Relaxed surfaces of TiNb4Te8 (P63/mmc)

Miller indices refer to the conventional cell with roughly a = 7.4 Å, c = 13.9 Å. A slab's termination, or an adsorbate's site, needn't be the most stable one. Unless it was free, the lattice is the bulk crystal's, which may come from another functional.

A (0001) slab (16 Nb, 32 Te and 4 Ti atoms), relaxed in r2SCAN+rVV10:
52
Lattice="7.4508 0 0 0 12.901 0 0 0 28.6337" pbc="T T F"
Ti 3.725 6.427 7.635
Te 0 4.271 8.916
Te 3.725 10.775 8.987
Te 1.863 1.048 9.101
Te 5.588 1.048 9.101
Te 3.725 4.171 9.124
Te 1.804 7.608 9.081
Te 5.647 7.608 9.081
Te 0 10.784 9.107
Nb 0 6.281 10.839
Nb 3.725 6.447 10.833
Nb 0 0.012 10.901
Nb 1.686 3.263 10.869
Nb 5.764 3.263 10.869
Nb 1.962 9.777 10.9
Nb 5.488 9.777 10.9
Nb 3.725 12.771 10.9
Te 3.725 4.261 12.583
Te 1.828 7.531 12.592
Te 5.622 7.531 12.592
Te 1.889 1.093 12.654
Te 5.562 1.093 12.654
Te 0 10.742 12.67
Te 0 4.31 12.788
Te 3.725 10.756 12.8
Ti 3.725 6.434 14.273
Ti 0 0.016 14.364
Te 0 8.595 15.838
Te 3.725 2.14 15.85
Te 1.837 5.357 15.984
Te 5.614 5.357 15.984
Te 3.725 8.609 15.968
Te 1.897 11.82 16.045
Te 5.554 11.82 16.045
Te 0 2.189 16.054
Nb 3.725 6.438 17.736
Nb 0 6.58 17.737
Nb 1.763 9.573 17.737
Nb 5.688 9.573 17.737
Nb 0 0.003 17.804
Nb 3.725 0.169 17.799
Nb 2.039 3.186 17.768
Nb 5.412 3.186 17.768
Te 0 2.278 19.514
Te 1.862 5.401 19.536
Te 5.588 5.401 19.536
Te 3.725 8.567 19.53
Te 1.921 11.743 19.556
Te 5.53 11.743 19.556
Te 3.725 2.179 19.722
Te 0 8.576 19.65
Ti 0 0.022 21.003

A (0001) slab (16 Nb, 32 Te and 4 Ti atoms), relaxed in r2SCAN+rVV10 with the first 26 atoms held:
52
Lattice="7.4508 0 0 0 12.901 0 0 0 27.0639" pbc="T T F"
Nb 0 0.024 10.853
Nb 1.745 3.287 10.853
Nb 5.705 3.287 10.853
Nb 0 6.316 10.853
Nb 3.725 6.475 10.853
Nb 1.98 9.737 10.853
Nb 5.471 9.737 10.853
Nb 3.725 12.766 10.853
Te 1.897 1.091 12.621
Te 5.554 1.091 12.621
Te 3.725 4.288 12.608
Te 1.828 7.541 12.621
Te 5.622 7.541 12.621
Te 0 10.738 12.608
Te 0 4.296 12.747
Te 3.725 10.746 12.747
Ti 0 0 14.317
Ti 3.725 6.45 14.317
Te 3.725 2.155 15.887
Te 0 8.605 15.887
Te 0 2.163 16.026
Te 1.828 5.36 16.013
Te 5.622 5.36 16.013
Te 3.725 8.613 16.026
Te 1.897 11.81 16.013
Te 5.554 11.81 16.013
Ti 0 0.002 7.53
Ti 3.725 6.453 7.53
Te 0 4.297 8.941
Te 3.725 10.747 8.941
Te 1.908 1.099 9.093
Te 5.543 1.099 9.093
Te 3.725 4.266 9.109
Te 1.817 7.55 9.093
Te 5.634 7.55 9.093
Te 0 10.716 9.109
Nb 3.725 0.136 17.779
Nb 1.987 3.165 17.776
Nb 5.464 3.165 17.776
Nb 3.725 6.427 17.779
Nb 0 6.586 17.779
Nb 1.739 9.615 17.776
Nb 5.712 9.615 17.776
Nb 0 12.877 17.779
Te 0 2.154 19.545
Te 3.725 8.605 19.545
Te 1.849 5.371 19.56
Te 5.602 5.371 19.56
Te 1.877 11.821 19.56
Te 5.574 11.821 19.56
Te 3.725 2.155 19.688
Te 0 8.606 19.688

A (10-10) slab (16 Nb, 32 Te and 4 Ti atoms, net moment 0.3 μB), relaxed in r2SCAN+rVV10:
52
Lattice="7.4508 0 0 0 13.8537 0 0 0 27.5579" pbc="T T F"
Te 7.317 8.221 8.089
Te 7.317 12.55 8.089
Te 3.619 8.616 8.291
Nb 1.36 10.386 8.291
Te 3.619 12.155 8.291
Nb 5.764 10.386 8.929
Te 1.814 1.72 9.408
Te 5.613 1.747 9.418
Te 1.814 5.197 9.408
Te 5.613 5.17 9.418
Ti 3.723 0.13 10.384
Ti 3.723 6.787 10.384
Nb 3.702 3.459 10.563
Nb 3.449 10.386 10.574
Nb 0.4 10.386 10.711
Nb 0.002 3.459 10.808
Te 5.598 8.681 11.447
Te 5.598 12.09 11.447
Te 1.887 8.386 11.805
Te 1.887 12.385 11.805
Te 7.42 1.512 12.706
Te 3.78 1.701 12.716
Te 3.78 5.216 12.716
Te 7.42 5.405 12.706
Nb 1.74 3.459 13.636
Nb 5.745 3.459 13.718
Nb 5.464 10.386 13.777
Nb 2.018 10.386 13.86
Te 3.789 8.439 14.789
Te 7.429 8.628 14.78
Te 7.429 12.143 14.78
Te 3.789 12.332 14.789
Te 1.871 1.459 15.691
Te 1.871 5.459 15.691
Te 5.611 1.755 16.049
Te 5.611 5.163 16.049
Nb 3.756 10.386 16.688
Nb 3.358 3.459 16.785
Nb 0.31 3.459 16.922
Nb 0.057 10.386 16.933
Ti 0.035 7.057 17.112
Ti 0.035 13.714 17.112
Te 1.944 8.647 18.088
Te 5.596 8.674 18.078
Te 1.944 12.124 18.088
Te 5.596 12.097 18.078
Nb 5.445 3.459 18.567
Te 0.14 1.689 19.205
Nb 2.398 3.459 19.204
Te 0.14 5.228 19.205
Te 3.892 1.294 19.408
Te 3.892 5.623 19.408
